Relaxed structures from a DFT study of these cases:
- a 2-atom Mo cluster on bare AlN(10-10)
- a single Mo adatom on bare AlN(10-10)
- a 3-atom Mo cluster on bare AlN(10-10)
- a 4-atom Mo cluster on bare AlN(10-10)
- a 5-atom Mo cluster on bare AlN(10-10)
- a 6-atom Mo cluster on bare AlN(10-10)

They can include metastable forms and reference structures, such as a clean host or a free molecule. Learned potentials proposed many of the starting structures, and made any amorphous part.

A slab (Al48Mo2N48), relaxed in rev-vdW-DF2 with the first 48 atoms held:
98
Lattice="10.556 0 0 -4.6852 8.7729 0 0 0 27.4" pbc="T T F"
N 8.3 0.931 2
N 0.482 2.393 2
N 3.22 3.856 2
N 5.958 5.318 2
N -1.861 6.78 2
N 0.877 8.242 2
Al 1.306 0.851 2.201
Al 4.044 2.313 2.201
Al 6.782 3.775 2.201
Al -1.037 5.237 2.201
Al 1.701 6.699 2.201
Al 4.439 8.161 2.201
Al 6.656 0.716 2.763
N 3.024 0.928 2.84
Al -1.162 2.178 2.763
N 5.762 2.39 2.84
Al 1.576 3.64 2.763
N -2.057 3.853 2.84
Al 4.313 5.102 2.763
N 0.681 5.315 2.84
Al -3.505 6.564 2.763
N 3.419 6.777 2.84
Al -0.767 8.026 2.763
N -4.399 8.239 2.84
N 6.92 0.221 4.64
N -0.898 1.683 4.64
N 1.84 3.146 4.64
N 4.577 4.608 4.64
N -3.241 6.07 4.64
N -0.503 7.532 4.64
Al -0.01 0.019 4.68
Al 2.728 1.482 4.68
Al 5.466 2.944 4.68
Al -2.352 4.406 4.68
Al 0.386 5.868 4.68
Al 3.124 7.33 4.68
Al 5.277 0.003 5.512
N 1.644 0.218 5.535
Al 8.015 1.465 5.512
N 4.381 1.681 5.535
Al 0.197 2.927 5.512
N 7.119 3.143 5.535
Al 2.935 4.389 5.512
N -0.699 4.605 5.535
Al 5.672 5.852 5.512
N 2.039 6.067 5.535
Al -2.146 7.314 5.512
N 4.776 7.529 5.535
N 8.275 0.946 7.34
N 0.464 2.408 7.33
N 3.218 3.879 7.33
Al -0.98 5.13 7.346
N 5.959 5.347 7.34
Al 1.759 6.592 7.346
N -1.868 6.802 7.32
N 0.863 8.261 7.32
Al 1.363 0.727 7.357
Al 4.114 2.196 7.357
Al 6.85 3.662 7.366
Al 4.495 8.041 7.366
Al 6.612 0.739 8.231
N 2.999 0.974 8.225
Al 9.375 2.193 8.205
Al 1.573 3.644 8.186
Al 4.311 5.127 8.205
N 0.68 5.317 8.236
Al -3.499 6.614 8.232
Al -0.798 8.084 8.208
N 5.752 2.426 8.251
N -2.047 3.882 8.272
N 3.389 6.785 8.272
N 6.132 8.267 8.252
N 1.863 3.101 10.03
Al 0.372 5.893 10.011
N -0.506 7.539 9.964
N 6.913 0.194 10.051
Al 2.78 1.384 10.125
N 9.668 1.654 10.059
Al 5.487 2.871 10.145
Al 8.181 4.381 10.122
N 4.596 4.583 10.059
N -3.214 6.06 10.052
Al 3.156 7.335 10.122
Al -4.646 8.734 10.146
Al 7.942 1.555 10.711
Al 0.194 2.952 10.739
Al 2.916 4.405 10.739
Al 5.638 5.964 10.712
N 1.661 0.189 10.924
N 4.395 1.652 10.923
N 7.141 3.125 10.934
N 4.778 7.502 10.935
Al 5.218 0.015 10.992
N -0.642 4.574 10.972
N 2.032 6.001 10.971
Al -2.121 7.368 10.994
Mo -0.713 5.683 12.688
Mo 1.15 6.68 12.684

A slab (Al48Mo2N48), relaxed in PBEsol with the first 48 atoms held:
98
Lattice="10.556 0 0 -4.6852 8.7729 0 0 0 27.4" pbc="T T F"
N 8.3 0.931 2
N 0.482 2.393 2
N 3.22 3.856 2
N 5.958 5.318 2
N -1.861 6.78 2
N 0.877 8.242 2
Al 1.306 0.851 2.201
Al 4.044 2.313 2.201
Al 6.782 3.775 2.201
Al -1.037 5.237 2.201
Al 1.701 6.699 2.201
Al 4.439 8.161 2.201
Al 6.656 0.716 2.763
N 3.024 0.928 2.84
Al -1.162 2.178 2.763
N 5.762 2.39 2.84
Al 1.576 3.64 2.763
N -2.057 3.853 2.84
Al 4.313 5.102 2.763
N 0.681 5.315 2.84
Al -3.505 6.564 2.763
N 3.419 6.777 2.84
Al -0.767 8.026 2.763
N -4.399 8.239 2.84
N 6.92 0.221 4.64
N -0.898 1.683 4.64
N 1.84 3.146 4.64
N 4.577 4.608 4.64
N -3.241 6.07 4.64
N -0.503 7.532 4.64
Al -0.01 0.019 4.68
Al 2.728 1.482 4.68
Al 5.466 2.944 4.68
Al -2.352 4.406 4.68
Al 0.386 5.868 4.68
Al 3.124 7.33 4.68
Al 5.277 0.003 5.512
N 1.644 0.218 5.535
Al 8.015 1.465 5.512
N 4.381 1.681 5.535
Al 0.197 2.927 5.512
N 7.119 3.143 5.535
Al 2.935 4.389 5.512
N -0.699 4.605 5.535
Al 5.672 5.852 5.512
N 2.039 6.067 5.535
Al -2.146 7.314 5.512
N 4.776 7.529 5.535
N 8.288 0.955 7.322
N 0.46 2.412 7.344
N 3.199 3.864 7.324
N 5.961 5.34 7.324
Al 1.745 6.584 7.325
N -1.864 6.808 7.345
Al 4.51 8.061 7.325
N 0.865 8.265 7.322
Al 1.362 0.73 7.365
Al 4.097 2.189 7.352
Al 6.855 3.663 7.352
Al -0.968 5.123 7.365
N 3.423 6.769 8.139
Al 6.621 0.781 8.181
N 3.001 0.955 8.244
Al 9.358 2.206 8.227
N 5.736 2.438 8.216
Al 1.558 3.667 8.208
N -2.067 3.887 8.245
Al 4.315 5.099 8.169
Al -3.517 6.594 8.208
Al -0.77 8.072 8.227
N 0.683 5.349 8.257
N 6.126 8.256 8.257
Al 3.131 7.316 9.878
N 6.932 0.199 9.957
N 4.594 4.576 10.017
Al 2.762 1.435 10.131
N 9.651 1.652 10.068
Al 5.499 2.882 10.108
N 1.859 3.133 10.065
Al 8.223 4.352 10.132
Al 0.403 5.849 10.131
N 7.315 6.047 10.065
N -0.474 7.52 10.068
Al 5.867 8.767 10.131
Al 0.129 3.035 10.699
Al 2.905 4.495 10.714
Al 5.601 5.936 10.714
Al -2.197 7.43 10.699
Al 5.277 0.09 10.846
Al 7.943 1.513 10.846
N 1.639 0.197 10.904
N 4.403 1.653 10.89
N 7.13 3.109 10.889
N -0.679 4.597 10.904
N 2.107 6.106 10.893
N 4.706 7.494 10.893
Mo 3.065 7.438 12.524
Mo 3.41 6.789 14.35

A slab (Al48Mo2N48), relaxed in rev-vdW-DF2 with the first 48 atoms held:
98
Lattice="10.556 0 0 -4.6852 8.7729 0 0 0 27.4" pbc="T T F"
N 8.3 0.931 2
N 0.482 2.393 2
N 3.22 3.856 2
N 5.958 5.318 2
N -1.861 6.78 2
N 0.877 8.242 2
Al 1.306 0.851 2.201
Al 4.044 2.313 2.201
Al 6.782 3.775 2.201
Al -1.037 5.237 2.201
Al 1.701 6.699 2.201
Al 4.439 8.161 2.201
Al 6.656 0.716 2.763
N 3.024 0.928 2.84
Al -1.162 2.178 2.763
N 5.762 2.39 2.84
Al 1.576 3.64 2.763
N -2.057 3.853 2.84
Al 4.313 5.102 2.763
N 0.681 5.315 2.84
Al -3.505 6.564 2.763
N 3.419 6.777 2.84
Al -0.767 8.026 2.763
N -4.399 8.239 2.84
N 6.92 0.221 4.64
N -0.898 1.683 4.64
N 1.84 3.146 4.64
N 4.577 4.608 4.64
N -3.241 6.07 4.64
N -0.503 7.532 4.64
Al -0.01 0.019 4.68
Al 2.728 1.482 4.68
Al 5.466 2.944 4.68
Al -2.352 4.406 4.68
Al 0.386 5.868 4.68
Al 3.124 7.33 4.68
Al 5.277 0.003 5.512
N 1.644 0.218 5.535
Al 8.015 1.465 5.512
N 4.381 1.681 5.535
Al 0.197 2.927 5.512
N 7.119 3.143 5.535
Al 2.935 4.389 5.512
N -0.699 4.605 5.535
Al 5.672 5.852 5.512
N 2.039 6.067 5.535
Al -2.146 7.314 5.512
N 4.776 7.529 5.535
N 8.298 0.955 7.33
N 0.48 2.421 7.348
N 3.203 3.873 7.32
N 5.952 5.341 7.32
Al 1.751 6.577 7.338
N -1.882 6.797 7.348
Al 4.512 8.052 7.338
N 0.858 8.257 7.33
Al 1.362 0.728 7.374
Al 4.095 2.198 7.356
Al 6.848 3.668 7.356
Al -0.966 5.123 7.374
Al 6.629 0.766 8.166
Al -1.172 2.216 8.211
N 5.747 2.417 8.218
Al 1.584 3.676 8.243
Al 4.306 5.116 8.198
Al 7.017 6.577 8.243
N 3.409 6.794 8.182
Al -0.794 8.056 8.211
N 3.003 0.953 8.259
N -2.066 3.884 8.259
N 0.687 5.351 8.279
N 6.124 8.254 8.279
N 6.931 0.201 9.998
N 4.588 4.588 9.964
Al 3.134 7.311 9.952
Al 2.73 1.455 10.149
N -0.88 1.647 10.067
Al 5.473 2.931 10.092
N 1.865 3.149 10.09
Al -2.331 4.39 10.149
N 7.298 6.051 10.091
N -0.483 7.497 10.067
Al 0.437 5.831 10.16
Al 5.863 8.729 10.16
Al 5.218 0.128 10.677
Al 7.944 1.584 10.677
Al 0.149 3.036 10.731
Al -2.209 7.414 10.731
N 1.638 0.192 10.934
N 4.395 1.671 10.892
N 7.12 3.126 10.893
N -0.674 4.595 10.933
Al 2.986 4.406 10.958
Al 5.629 5.818 10.958
N 2.118 6.106 10.964
N 4.7 7.485 10.964
Mo 3.518 6.589 12.587
Mo 4.441 4.863 13.157

A slab (Al48Mo3N48, net moment 2 μB), relaxed in r2SCAN+rVV10 with the first 48 atoms held:
99
Lattice="10.556 0 0 -4.6852 8.7729 0 0 0 27.4" pbc="T T F"
N 8.3 0.931 2
N 0.482 2.393 2
N 3.22 3.856 2
N 5.958 5.318 2
N -1.861 6.78 2
N 0.877 8.242 2
Al 1.306 0.851 2.201
Al 4.044 2.313 2.201
Al 6.782 3.775 2.201
Al -1.037 5.237 2.201
Al 1.701 6.699 2.201
Al 4.439 8.161 2.201
Al 6.656 0.716 2.763
N 3.024 0.928 2.84
Al -1.162 2.178 2.763
N 5.762 2.39 2.84
Al 1.576 3.64 2.763
N -2.057 3.853 2.84
Al 4.313 5.102 2.763
N 0.681 5.315 2.84
Al -3.505 6.564 2.763
N 3.419 6.777 2.84
Al -0.767 8.026 2.763
N -4.399 8.239 2.84
N 6.92 0.221 4.64
N -0.898 1.683 4.64
N 1.84 3.146 4.64
N 4.577 4.608 4.64
N -3.241 6.07 4.64
N -0.503 7.532 4.64
Al -0.01 0.019 4.68
Al 2.728 1.482 4.68
Al 5.466 2.944 4.68
Al -2.352 4.406 4.68
Al 0.386 5.868 4.68
Al 3.124 7.33 4.68
Al 5.277 0.003 5.512
N 1.644 0.218 5.535
Al 8.015 1.465 5.512
N 4.381 1.681 5.535
Al 0.197 2.927 5.512
N 7.119 3.143 5.535
Al 2.935 4.389 5.512
N -0.699 4.605 5.535
Al 5.672 5.852 5.512
N 2.039 6.067 5.535
Al -2.146 7.314 5.512
N 4.776 7.529 5.535
Al 1.371 0.74 7.33
N 8.285 0.947 7.322
Al 4.105 2.198 7.348
N 0.478 2.415 7.322
Al 6.838 3.663 7.344
N 3.213 3.88 7.339
Al -0.975 5.128 7.344
N 5.944 5.336 7.312
Al 1.762 6.584 7.348
N -1.869 6.801 7.311
Al 4.494 8.046 7.33
N 0.86 8.261 7.339
Al 6.635 0.754 8.192
N 3.004 0.946 8.226
Al -1.185 2.221 8.164
N 5.743 2.416 8.229
Al 1.555 3.679 8.193
N -2.068 3.874 8.198
Al 4.321 5.135 8.216
N 0.67 5.344 8.229
Al -3.518 6.588 8.179
N 3.415 6.803 8.226
Al -0.799 8.038 8.215
N -4.412 8.262 8.188
N -3.228 6.046 9.937
N 6.938 0.196 10.045
N -0.884 1.657 9.982
N 1.85 3.117 10.044
Al -4.682 8.768 9.979
Al 2.772 1.458 10.059
Al 5.482 2.913 10.11
Al -2.338 4.38 10.059
N 4.608 4.599 10.053
Al 0.402 5.836 10.109
Al 3.119 7.28 10.06
N -0.513 7.501 10.052
Al 5.208 0.098 10.68
Al 7.974 1.583 10.704
Al 0.123 3.025 10.71
Al 2.894 4.5 10.682
N 1.651 0.187 10.828
N 7.137 3.13 10.85
N -0.699 4.582 10.85
N 4.798 7.506 10.83
N 4.386 1.652 10.88
Al 5.743 5.85 10.903
N 2.059 6.048 10.88
Al -2.182 7.254 10.902
Mo 5.153 7.689 12.84
Mo -3.38 8.765 12.838
Mo -3.5 6.553 13.289

A slab (Al48Mo3N48, net moment 2 μB), relaxed in r2SCAN+rVV10 with the first 48 atoms held:
99
Lattice="10.556 0 0 -4.6852 8.7729 0 0 0 27.4" pbc="T T F"
N 8.3 0.931 2
N 0.482 2.393 2
N 3.22 3.856 2
N 5.958 5.318 2
N -1.861 6.78 2
N 0.877 8.242 2
Al 1.306 0.851 2.201
Al 4.044 2.313 2.201
Al 6.782 3.775 2.201
Al -1.037 5.237 2.201
Al 1.701 6.699 2.201
Al 4.439 8.161 2.201
Al 6.656 0.716 2.763
N 3.024 0.928 2.84
Al -1.162 2.178 2.763
N 5.762 2.39 2.84
Al 1.576 3.64 2.763
N -2.057 3.853 2.84
Al 4.313 5.102 2.763
N 0.681 5.315 2.84
Al -3.505 6.564 2.763
N 3.419 6.777 2.84
Al -0.767 8.026 2.763
N -4.399 8.239 2.84
N 6.92 0.221 4.64
N -0.898 1.683 4.64
N 1.84 3.146 4.64
N 4.577 4.608 4.64
N -3.241 6.07 4.64
N -0.503 7.532 4.64
Al -0.01 0.019 4.68
Al 2.728 1.482 4.68
Al 5.466 2.944 4.68
Al -2.352 4.406 4.68
Al 0.386 5.868 4.68
Al 3.124 7.33 4.68
Al 5.277 0.003 5.512
N 1.644 0.218 5.535
Al 8.015 1.465 5.512
N 4.381 1.681 5.535
Al 0.197 2.927 5.512
N 7.119 3.143 5.535
Al 2.935 4.389 5.512
N -0.699 4.605 5.535
Al 5.672 5.852 5.512
N 2.039 6.067 5.535
Al -2.146 7.314 5.512
N 4.776 7.529 5.535
Al 1.375 0.748 7.33
N 8.282 0.949 7.306
N 0.477 2.418 7.306
Al 6.833 3.653 7.338
N 3.204 3.876 7.335
Al -0.964 5.127 7.338
N 5.941 5.327 7.321
N -1.859 6.799 7.321
Al 4.485 8.047 7.33
N 0.868 8.266 7.335
Al 4.107 2.197 7.367
Al 1.761 6.582 7.367
Al 6.65 0.757 8.208
N 3.002 0.949 8.245
Al -1.182 2.215 8.16
Al 1.544 3.668 8.207
N -2.075 3.886 8.193
Al 4.293 5.132 8.196
Al -3.514 6.582 8.15
N 3.414 6.806 8.245
Al -0.781 8.06 8.196
N -4.397 8.234 8.154
N 5.756 2.427 8.253
N 0.654 5.339 8.253
N -0.874 1.637 9.886
Al -4.678 8.761 9.938
N 6.919 0.213 10.028
N 1.847 3.142 10.027
Al -2.337 4.376 10.007
N -3.235 6.06 10.004
Al 2.733 1.474 10.127
Al 5.51 2.914 10.143
N 4.603 4.601 10.055
Al 0.386 5.815 10.143
Al 3.127 7.322 10.127
N -0.512 7.508 10.055
Al 5.216 0.122 10.688
Al 2.871 4.506 10.688
Al 5.611 5.999 10.673
Al -2.235 7.448 10.673
Al 8.029 1.486 10.839
Al 0.173 2.928 10.837
N 1.584 0.216 10.892
N 4.389 1.669 10.879
N 7.18 3.154 10.934
N -0.743 4.56 10.934
N 2.044 6.054 10.879
N 4.812 7.575 10.891
Mo -0.553 1.044 12.468
Mo -1.748 3.281 12.629
Mo -1.195 2.264 14.391

A slab (Al48Mo3N48, net moment 2 μB), relaxed in r2SCAN+rVV10 with the first 48 atoms held:
99
Lattice="10.556 0 0 -4.6852 8.7729 0 0 0 27.4" pbc="T T F"
N 8.3 0.931 2
N 0.482 2.393 2
N 3.22 3.856 2
N 5.958 5.318 2
N -1.861 6.78 2
N 0.877 8.242 2
Al 1.306 0.851 2.201
Al 4.044 2.313 2.201
Al 6.782 3.775 2.201
Al -1.037 5.237 2.201
Al 1.701 6.699 2.201
Al 4.439 8.161 2.201
Al 6.656 0.716 2.763
N 3.024 0.928 2.84
Al -1.162 2.178 2.763
N 5.762 2.39 2.84
Al 1.576 3.64 2.763
N -2.057 3.853 2.84
Al 4.313 5.102 2.763
N 0.681 5.315 2.84
Al -3.505 6.564 2.763
N 3.419 6.777 2.84
Al -0.767 8.026 2.763
N -4.399 8.239 2.84
N 6.92 0.221 4.64
N -0.898 1.683 4.64
N 1.84 3.146 4.64
N 4.577 4.608 4.64
N -3.241 6.07 4.64
N -0.503 7.532 4.64
Al -0.01 0.019 4.68
Al 2.728 1.482 4.68
Al 5.466 2.944 4.68
Al -2.352 4.406 4.68
Al 0.386 5.868 4.68
Al 3.124 7.33 4.68
Al 5.277 0.003 5.512
N 1.644 0.218 5.535
Al 8.015 1.465 5.512
N 4.381 1.681 5.535
Al 0.197 2.927 5.512
N 7.119 3.143 5.535
Al 2.935 4.389 5.512
N -0.699 4.605 5.535
Al 5.672 5.852 5.512
N 2.039 6.067 5.535
Al -2.146 7.314 5.512
N 4.776 7.529 5.535
Al 1.358 0.728 7.338
N 8.285 0.952 7.335
Al 4.117 2.202 7.338
N 0.465 2.401 7.321
N 3.222 3.874 7.321
Al -0.991 5.122 7.33
N 5.949 5.342 7.335
Al 1.771 6.597 7.33
N -1.879 6.797 7.305
N 0.872 8.267 7.306
Al 6.842 3.658 7.367
Al 4.502 8.046 7.367
Al 1.568 3.655 8.149
Al 6.625 0.745 8.206
N 3.006 0.962 8.195
Al 9.374 2.208 8.195
N -2.061 3.882 8.245
Al 4.299 5.135 8.195
N 0.685 5.308 8.151
Al -3.511 6.606 8.207
N 3.397 6.797 8.245
Al -0.787 8.064 8.159
N 5.734 2.416 8.254
N -4.405 8.275 8.253
Al 0.402 5.835 9.931
N -0.478 7.485 9.884
N 6.928 0.218 10.025
Al 2.745 1.451 10.013
N 1.846 3.135 10.005
N 7.314 6.062 10.027
N -0.873 1.678 10.055
Al 5.466 2.891 10.143
Al -2.348 4.398 10.127
N 4.568 4.584 10.055
Al 3.127 7.323 10.127
Al -4.65 8.763 10.143
Al 7.95 1.582 10.687
Al 0.135 3.075 10.671
Al 2.845 4.524 10.672
Al 5.611 5.971 10.687
Al 5.252 0.007 10.831
Al -2.133 7.338 10.834
N 1.704 0.228 10.934
N 4.34 1.635 10.935
N 7.125 3.13 10.879
N -0.662 4.653 10.892
N 1.976 6.065 10.893
N 4.783 7.518 10.878
Mo -0.143 6.873 12.445
Mo 3.346 0.339 12.643
Mo -0.765 8.07 14.384

A slab (Al48Mo3N48, net moment 2 μB), relaxed in PBEsol with the first 48 atoms held:
99
Lattice="10.556 0 0 -4.6852 8.7729 0 0 0 27.4" pbc="T T F"
N 8.3 0.931 2
N 0.482 2.393 2
N 3.22 3.856 2
N 5.958 5.318 2
N -1.861 6.78 2
N 0.877 8.242 2
Al 1.306 0.851 2.201
Al 4.044 2.313 2.201
Al 6.782 3.775 2.201
Al -1.037 5.237 2.201
Al 1.701 6.699 2.201
Al 4.439 8.161 2.201
Al 6.656 0.716 2.763
N 3.024 0.928 2.84
Al -1.162 2.178 2.763
N 5.762 2.39 2.84
Al 1.576 3.64 2.763
N -2.057 3.853 2.84
Al 4.313 5.102 2.763
N 0.681 5.315 2.84
Al -3.505 6.564 2.763
N 3.419 6.777 2.84
Al -0.767 8.026 2.763
N -4.399 8.239 2.84
N 6.92 0.221 4.64
N -0.898 1.683 4.64
N 1.84 3.146 4.64
N 4.577 4.608 4.64
N -3.241 6.07 4.64
N -0.503 7.532 4.64
Al -0.01 0.019 4.68
Al 2.728 1.482 4.68
Al 5.466 2.944 4.68
Al -2.352 4.406 4.68
Al 0.386 5.868 4.68
Al 3.124 7.33 4.68
Al 5.277 0.003 5.512
N 1.644 0.218 5.535
Al 8.015 1.465 5.512
N 4.381 1.681 5.535
Al 0.197 2.927 5.512
N 7.119 3.143 5.535
Al 2.935 4.389 5.512
N -0.699 4.605 5.535
Al 5.672 5.852 5.512
N 2.039 6.067 5.535
Al -2.146 7.314 5.512
N 4.776 7.529 5.535
Al 1.371 0.74 7.335
N 8.283 0.948 7.326
N 0.478 2.417 7.326
N 3.213 3.882 7.344
N 5.943 5.337 7.315
N -1.869 6.803 7.315
Al 4.494 8.046 7.336
N 0.859 8.262 7.344
Al 4.106 2.197 7.354
Al 6.838 3.662 7.35
Al -0.974 5.128 7.35
Al 1.763 6.583 7.354
Al 6.636 0.754 8.206
N 3.004 0.947 8.238
Al -1.185 2.221 8.176
N 5.743 2.419 8.243
Al 1.555 3.678 8.206
N -2.069 3.876 8.212
Al 4.323 5.133 8.229
N 0.668 5.346 8.243
Al -3.517 6.588 8.188
N 3.415 6.804 8.238
Al -0.798 8.036 8.229
N -4.412 8.263 8.198
N -3.228 6.047 9.948
N -0.884 1.657 9.992
Al -4.68 8.765 9.994
N 6.939 0.196 10.059
Al 2.777 1.458 10.072
Al 5.485 2.91 10.125
N 1.849 3.116 10.059
Al -2.337 4.379 10.076
N 4.612 4.599 10.068
Al 0.403 5.834 10.125
Al 3.116 7.276 10.072
N -0.515 7.499 10.067
Al 5.207 0.1 10.697
Al 7.977 1.582 10.733
Al 0.121 3.024 10.736
Al 2.893 4.502 10.697
N 1.653 0.189 10.85
N 4.384 1.659 10.914
N 7.134 3.137 10.887
N -0.702 4.589 10.887
Al 5.752 5.841 10.934
N 2.056 6.052 10.914
Al -2.181 7.241 10.934
N 4.795 7.506 10.851
Mo 1.3 0.003 12.834
Mo 5.148 7.697 12.835
Mo -3.504 6.566 13.299

A slab (Al48Mo3N48, net moment 2 μB), relaxed in rev-vdW-DF2 with the first 48 atoms held:
99
Lattice="10.556 0 0 -4.6852 8.7729 0 0 0 27.4" pbc="T T F"
N 8.3 0.931 2
N 0.482 2.393 2
N 3.22 3.856 2
N 5.958 5.318 2
N -1.861 6.78 2
N 0.877 8.242 2
Al 1.306 0.851 2.201
Al 4.044 2.313 2.201
Al 6.782 3.775 2.201
Al -1.037 5.237 2.201
Al 1.701 6.699 2.201
Al 4.439 8.161 2.201
Al 6.656 0.716 2.763
N 3.024 0.928 2.84
Al -1.162 2.178 2.763
N 5.762 2.39 2.84
Al 1.576 3.64 2.763
N -2.057 3.853 2.84
Al 4.313 5.102 2.763
N 0.681 5.315 2.84
Al -3.505 6.564 2.763
N 3.419 6.777 2.84
Al -0.767 8.026 2.763
N -4.399 8.239 2.84
N 6.92 0.221 4.64
N -0.898 1.683 4.64
N 1.84 3.146 4.64
N 4.577 4.608 4.64
N -3.241 6.07 4.64
N -0.503 7.532 4.64
Al -0.01 0.019 4.68
Al 2.728 1.482 4.68
Al 5.466 2.944 4.68
Al -2.352 4.406 4.68
Al 0.386 5.868 4.68
Al 3.124 7.33 4.68
Al 5.277 0.003 5.512
N 1.644 0.218 5.535
Al 8.015 1.465 5.512
N 4.381 1.681 5.535
Al 0.197 2.927 5.512
N 7.119 3.143 5.535
Al 2.935 4.389 5.512
N -0.699 4.605 5.535
Al 5.672 5.852 5.512
N 2.039 6.067 5.535
Al -2.146 7.314 5.512
N 4.776 7.529 5.535
Al 1.372 0.739 7.342
N 8.284 0.948 7.332
N 0.478 2.416 7.332
N 3.212 3.881 7.349
N 5.943 5.337 7.322
N -1.868 6.803 7.322
Al 4.495 8.045 7.342
N 0.86 8.262 7.349
Al 4.106 2.196 7.361
Al 6.838 3.661 7.356
Al -0.973 5.127 7.356
Al 1.764 6.583 7.361
Al 6.636 0.752 8.217
Al -1.184 2.219 8.189
Al 1.556 3.677 8.217
N -2.069 3.876 8.224
Al 4.322 5.132 8.239
Al -3.516 6.586 8.201
Al -0.796 8.036 8.239
N -4.412 8.262 8.212
N 3.003 0.946 8.252
N 5.742 2.418 8.256
N 0.669 5.346 8.256
N 3.416 6.804 8.253
N -0.883 1.656 10.014
N -3.23 6.048 9.971
Al -4.679 8.763 10.012
N 6.939 0.196 10.075
Al 2.773 1.455 10.094
Al 5.483 2.91 10.144
N 1.85 3.116 10.076
Al -2.338 4.379 10.093
N 4.61 4.599 10.084
Al 0.404 5.835 10.144
Al 3.121 7.278 10.094
N -0.514 7.5 10.083
Al 5.21 0.094 10.734
Al 2.896 4.495 10.734
Al 7.977 1.577 10.763
Al 0.124 3.021 10.764
N 1.65 0.186 10.879
N 4.384 1.655 10.933
N 7.135 3.134 10.903
N -0.701 4.587 10.903
N 2.058 6.05 10.933
N 4.8 7.506 10.88
Al 5.748 5.841 10.956
Al -2.178 7.245 10.955
Mo 1.305 0.005 12.89
Mo 5.143 7.692 12.891
Mo -3.498 6.552 13.344

A slab (Al48Mo3N48, net moment 2 μB), relaxed in PBEsol with the first 48 atoms held:
99
Lattice="10.556 0 0 -4.6852 8.7729 0 0 0 27.4" pbc="T T F"
N 8.3 0.931 2
N 0.482 2.393 2
N 3.22 3.856 2
N 5.958 5.318 2
N -1.861 6.78 2
N 0.877 8.242 2
Al 1.306 0.851 2.201
Al 4.044 2.313 2.201
Al 6.782 3.775 2.201
Al -1.037 5.237 2.201
Al 1.701 6.699 2.201
Al 4.439 8.161 2.201
Al 6.656 0.716 2.763
N 3.024 0.928 2.84
Al -1.162 2.178 2.763
N 5.762 2.39 2.84
Al 1.576 3.64 2.763
N -2.057 3.853 2.84
Al 4.313 5.102 2.763
N 0.681 5.315 2.84
Al -3.505 6.564 2.763
N 3.419 6.777 2.84
Al -0.767 8.026 2.763
N -4.399 8.239 2.84
N 6.92 0.221 4.64
N -0.898 1.683 4.64
N 1.84 3.146 4.64
N 4.577 4.608 4.64
N -3.241 6.07 4.64
N -0.503 7.532 4.64
Al -0.01 0.019 4.68
Al 2.728 1.482 4.68
Al 5.466 2.944 4.68
Al -2.352 4.406 4.68
Al 0.386 5.868 4.68
Al 3.124 7.33 4.68
Al 5.277 0.003 5.512
N 1.644 0.218 5.535
Al 8.015 1.465 5.512
N 4.381 1.681 5.535
Al 0.197 2.927 5.512
N 7.119 3.143 5.535
Al 2.935 4.389 5.512
N -0.699 4.605 5.535
Al 5.672 5.852 5.512
N 2.039 6.067 5.535
Al -2.146 7.314 5.512
N 4.776 7.529 5.535
Al 1.377 0.747 7.335
N 8.28 0.949 7.308
N 0.478 2.42 7.308
Al 6.832 3.652 7.344
N 3.205 3.878 7.34
Al -0.963 5.127 7.344
N 5.94 5.326 7.325
N -1.858 6.799 7.325
Al 4.485 8.045 7.336
N 0.867 8.267 7.34
Al 4.108 2.196 7.375
Al 1.762 6.581 7.375
Al 6.648 0.757 8.217
Al -1.183 2.216 8.164
Al 1.546 3.669 8.217
N -2.076 3.889 8.209
Al 4.296 5.131 8.21
Al -3.511 6.576 8.161
Al -0.782 8.057 8.21
N -4.395 8.231 8.161
N 3 0.95 8.262
N 5.755 2.431 8.273
N 0.651 5.342 8.272
N 3.414 6.808 8.262
N -0.872 1.635 9.889
Al -4.677 8.759 9.942
N 6.913 0.211 10.036
N 1.852 3.146 10.036
Al -2.334 4.372 10.029
N -3.234 6.058 10.02
Al 2.733 1.474 10.145
N 4.607 4.604 10.073
Al 3.127 7.322 10.145
N -0.517 7.505 10.073
Al 5.514 2.913 10.167
Al 0.385 5.811 10.166
Al 5.211 0.123 10.703
Al 2.872 4.512 10.703
Al 5.61 6.009 10.698
Al -2.243 7.453 10.699
N 1.571 0.228 10.933
Al 8.031 1.473 10.852
N 4.384 1.676 10.915
Al 0.182 2.919 10.851
N 2.041 6.062 10.915
N 4.809 7.594 10.933
N 7.182 3.155 10.982
N -0.744 4.559 10.982
Mo -0.547 1.029 12.434
Mo -1.742 3.266 12.6
Mo -1.166 2.195 14.349
